Relaxed structures: Sr2Zn5Ge3

In Sr2Zn5Ge3, one Zn atom in 15 (next to 1 Ge and 4 Zn) was replaced by Li or Al. All runs used one cell of 30 atoms, in which the atoms and the lattice relaxed.

Sr2Zn5Ge3 (Cmm2), relaxed in r2SCAN:
{"group": "Cmm2", "cell": {"a": 6.055, "b": 6.061, "c": 10.868}, "sites": [["Ge", "2a", 0, 0, 0.6142], ["Ge", "2b", 0, 0.5, 0.1173], ["Ge", "2b", 0, 0.5, 0.8816], ["Sr", "2a", 0, 0, 0.9991], ["Sr", "2b", 0, 0.5, 0.5013], ["Zn", "2a", 0, 0, 0.3801], ["Zn", "4c", 0.25, 0.25, 0.252], ["Zn", "4c", 0.25, 0.25, 0.7489]]}

Sr2Zn5Ge3 (Cmm2), relaxed in PBEsol:
{"group": "Cmm2", "cell": {"a": 6.002, "b": 6.011, "c": 10.779}, "sites": [["Ge", "2a", 0, 0, 0.6133], ["Ge", "2b", 0, 0.5, 0.1176], ["Ge", "2b", 0, 0.5, 0.8817], ["Sr", "2a", 0, 0, 0.9991], ["Sr", "2b", 0, 0.5, 0.5017], ["Zn", "2a", 0, 0, 0.3802], ["Zn", "4c", 0.25, 0.25, 0.2522], ["Zn", "4c", 0.25, 0.25, 0.7487]]}

Sr2Zn5Ge3 (Cmm2), relaxed in r2SCAN+SOC:
{"group": "Cmm2", "cell": {"a": 6.055, "b": 6.061, "c": 10.865}, "sites": [["Ge", "2a", 0, 0, 0.6142], ["Ge", "2b", 0, 0.5, 0.1173], ["Ge", "2b", 0, 0.5, 0.8816], ["Sr", "2a", 0, 0, 0.999], ["Sr", "2b", 0, 0.5, 0.5014], ["Zn", "2a", 0, 0, 0.3801], ["Zn", "4c", 0.25, 0.25, 0.2519], ["Zn", "4c", 0.25, 0.25, 0.749]]}

Sr2Zn5Ge3 (Cmm2), relaxed in HSE06:
{"group": "Cmm2", "cell": {"a": 6.095, "b": 6.097, "c": 10.994}, "sites": [["Ge", "2a", 0, 0, 0.6147], ["Ge", "2b", 0, 0.5, 0.115], ["Ge", "2b", 0, 0.5, 0.8829], ["Sr", "2a", 0, 0, 0.9983], ["Sr", "2b", 0, 0.5, 0.503], ["Zn", "2a", 0, 0, 0.3825], ["Zn", "4c", 0.25, 0.25, 0.2498], ["Zn", "4c", 0.25, 0.25, 0.7497]]}

Li substituting for Zn (next to 1 Ge and 4 Zn) in Sr2Zn5Ge3 (Cmm2), 1 in 15, relaxed in r2SCAN:
{"group": "Cmm2", "cell": {"a": 6.038, "b": 18.075, "c": 11.005}, "sites": [["Ge", "2a", 0, 0, 0.6181], ["Ge", "2b", 0, 0.5, 0.1163], ["Ge", "2b", 0, 0.5, 0.8829], ["Ge", "4e", 0, 0.1667, 0.1151], ["Ge", "4e", 0, 0.1673, 0.8816], ["Ge", "4e", 0, 0.3338, 0.6149], ["Li", "2a", 0, 0, 0.388], ["Sr", "2a", 0, 0, 0.9976], ["Sr", "2b", 0, 0.5, 0.5046], ["Sr", "4e", 0, 0.1672, 0.5029], ["Sr", "4e", 0, 0.3334, 0.9965], ["Zn", "4c", 0.25, 0.25, 0.2509], ["Zn", "4c", 0.25, 0.25, 0.7481], ["Zn", "4e", 0, 0.336, 0.3806], ["Zn", "8f", 0.2482, 0.0834, 0.2487], ["Zn", "8f", 0.2489, 0.0828, 0.7506]]}

Li substituting for Zn (next to 1 Ge and 4 Zn) in Sr2Zn5Ge3 (Cmm2), 1 in 15, relaxed in PBEsol:
{"group": "Cmm2", "cell": {"a": 5.983, "b": 17.924, "c": 10.911}, "sites": [["Ge", "2a", 0, 0, 0.6167], ["Ge", "2b", 0, 0.5, 0.1164], ["Ge", "2b", 0, 0.5, 0.8832], ["Ge", "4e", 0, 0.1667, 0.1153], ["Ge", "4e", 0, 0.1673, 0.8816], ["Ge", "4e", 0, 0.3338, 0.6137], ["Li", "2a", 0, 0, 0.3877], ["Sr", "2a", 0, 0, 0.9974], ["Sr", "2b", 0, 0.5, 0.5052], ["Sr", "4e", 0, 0.1673, 0.5034], ["Sr", "4e", 0, 0.3334, 0.9968], ["Zn", "4c", 0.25, 0.25, 0.2513], ["Zn", "4c", 0.25, 0.25, 0.7478], ["Zn", "4e", 0, 0.3359, 0.3806], ["Zn", "8f", 0.2473, 0.083, 0.2494], ["Zn", "8f", 0.2493, 0.0829, 0.7503]]}

Li substituting for Zn (next to 1 Ge and 4 Zn) in Sr2Zn5Ge3 (Cmm2), 1 in 15, relaxed in r2SCAN+SOC:
{"group": "Cmm2", "cell": {"a": 6.038, "b": 18.083, "c": 11.001}, "sites": [["Ge", "2a", 0, 0, 0.6182], ["Ge", "2b", 0, 0.5, 0.1167], ["Ge", "2b", 0, 0.5, 0.8832], ["Ge", "4e", 0, 0.1667, 0.1149], ["Ge", "4e", 0, 0.1673, 0.8813], ["Ge", "4e", 0, 0.3338, 0.615], ["Li", "2a", 0, 0, 0.3877], ["Sr", "2a", 0, 0, 0.9977], ["Sr", "2b", 0, 0.5, 0.5045], ["Sr", "4e", 0, 0.1672, 0.5031], ["Sr", "4e", 0, 0.3334, 0.9965], ["Zn", "4c", 0.25, 0.25, 0.2507], ["Zn", "4c", 0.25, 0.25, 0.7482], ["Zn", "4e", 0, 0.3359, 0.3806], ["Zn", "8f", 0.2481, 0.0837, 0.2487], ["Zn", "8f", 0.2491, 0.0827, 0.7507]]}

Li substituting for Zn (next to 1 Ge and 4 Zn) in Sr2Zn5Ge3 (Cmm2), 1 in 15, relaxed in HSE06:
{"group": "Cmm2", "cell": {"a": 6.077, "b": 18.193, "c": 11.124}, "sites": [["Ge", "2a", 0, 0, 0.6179], ["Ge", "2b", 0, 0.5, 0.1143], ["Ge", "2b", 0, 0.5, 0.8843], ["Ge", "4e", 0, 0.1667, 0.1126], ["Ge", "4e", 0, 0.1672, 0.8827], ["Ge", "4e", 0, 0.3338, 0.6154], ["Li", "2a", 0, 0, 0.3901], ["Sr", "2a", 0, 0, 0.9968], ["Sr", "2b", 0, 0.5, 0.5062], ["Sr", "4e", 0, 0.1671, 0.5046], ["Sr", "4e", 0, 0.3335, 0.996], ["Zn", "4c", 0.25, 0.25, 0.2486], ["Zn", "4c", 0.25, 0.25, 0.7489], ["Zn", "4e", 0, 0.336, 0.3828], ["Zn", "8f", 0.2472, 0.0832, 0.2473], ["Zn", "8f", 0.2488, 0.0827, 0.7511]]}

Al substituting for Zn (next to 1 Ge and 4 Zn) in Sr2Zn5Ge3 (Cmm2), 1 in 15, relaxed in r2SCAN:
{"group": "Cmm2", "cell": {"a": 6.083, "b": 18.276, "c": 10.819}, "sites": [["Al", "2a", 0, 0, 0.3765], ["Ge", "2a", 0, 0, 0.6144], ["Ge", "2b", 0, 0.5, 0.1161], ["Ge", "2b", 0, 0.5, 0.8802], ["Ge", "4e", 0, 0.1664, 0.8812], ["Ge", "4e", 0, 0.1669, 0.1177], ["Ge", "4e", 0, 0.3333, 0.615], ["Sr", "2a", 0, 0, 0.9995], ["Sr", "2b", 0, 0.5, 0.5026], ["Sr", "4e", 0, 0.1675, 0.503], ["Sr", "4e", 0, 0.333, 0.9976], ["Zn", "4c", 0.25, 0.25, 0.2521], ["Zn", "4c", 0.25, 0.25, 0.7497], ["Zn", "4e", 0, 0.3317, 0.3825], ["Zn", "8f", 0.2418, 0.4145, 0.2507], ["Zn", "8f", 0.2497, 0.4163, 0.7491]]}

Al substituting for Zn (next to 1 Ge and 4 Zn) in Sr2Zn5Ge3 (Cmm2), 1 in 15, relaxed in PBEsol:
{"group": "Cmm2", "cell": {"a": 6.025, "b": 18.102, "c": 10.761}, "sites": [["Al", "2a", 0, 0, 0.3757], ["Ge", "2a", 0, 0, 0.6137], ["Ge", "2b", 0, 0.5, 0.1165], ["Ge", "2b", 0, 0.5, 0.8804], ["Ge", "4e", 0, 0.1664, 0.8815], ["Ge", "4e", 0, 0.1669, 0.1179], ["Ge", "4e", 0, 0.3333, 0.6143], ["Sr", "2a", 0, 0, 0.9998], ["Sr", "2b", 0, 0.5, 0.5024], ["Sr", "4e", 0, 0.1673, 0.5031], ["Sr", "4e", 0, 0.333, 0.9977], ["Zn", "4c", 0.25, 0.25, 0.2526], ["Zn", "4c", 0.25, 0.25, 0.7494], ["Zn", "4e", 0, 0.3316, 0.3831], ["Zn", "8f", 0.2411, 0.4142, 0.2509], ["Zn", "8f", 0.2499, 0.4164, 0.7488]]}

Al substituting for Zn (next to 1 Ge and 4 Zn) in Sr2Zn5Ge3 (Cmm2), 1 in 15, relaxed in r2SCAN+SOC:
{"group": "Cmm2", "cell": {"a": 6.082, "b": 18.271, "c": 10.823}, "sites": [["Al", "2a", 0, 0, 0.3765], ["Ge", "2a", 0, 0, 0.6144], ["Ge", "2b", 0, 0.5, 0.1159], ["Ge", "2b", 0, 0.5, 0.88], ["Ge", "4e", 0, 0.1664, 0.8813], ["Ge", "4e", 0, 0.167, 0.1178], ["Ge", "4e", 0, 0.3332, 0.6149], ["Sr", "2a", 0, 0, 0.9997], ["Sr", "2b", 0, 0.5, 0.5027], ["Sr", "4e", 0, 0.1675, 0.5028], ["Sr", "4e", 0, 0.333, 0.9978], ["Zn", "4c", 0.25, 0.25, 0.2522], ["Zn", "4c", 0.25, 0.25, 0.7498], ["Zn", "4e", 0, 0.3318, 0.3825], ["Zn", "8f", 0.2418, 0.4146, 0.2506], ["Zn", "8f", 0.2498, 0.4162, 0.7492]]}

Al substituting for Zn (next to 1 Ge and 4 Zn) in Sr2Zn5Ge3 (Cmm2), 1 in 15, relaxed in HSE06:
{"group": "Cmm2", "cell": {"a": 6.12, "b": 18.377, "c": 10.937}, "sites": [["Al", "2a", 0, 0, 0.3793], ["Ge", "2a", 0, 0, 0.6141], ["Ge", "2b", 0, 0.5, 0.1144], ["Ge", "2b", 0, 0.5, 0.8814], ["Ge", "4e", 0, 0.1664, 0.8826], ["Ge", "4e", 0, 0.167, 0.1158], ["Ge", "4e", 0, 0.3332, 0.6152], ["Sr", "2a", 0, 0, 0.9986], ["Sr", "2b", 0, 0.5, 0.5036], ["Sr", "4e", 0, 0.1673, 0.5041], ["Sr", "4e", 0, 0.3331, 0.9974], ["Zn", "4c", 0.25, 0.25, 0.25], ["Zn", "4c", 0.25, 0.25, 0.7504], ["Zn", "4e", 0, 0.3317, 0.3844], ["Zn", "8f", 0.2436, 0.415, 0.2491], ["Zn", "8f", 0.2497, 0.4162, 0.7496]]}
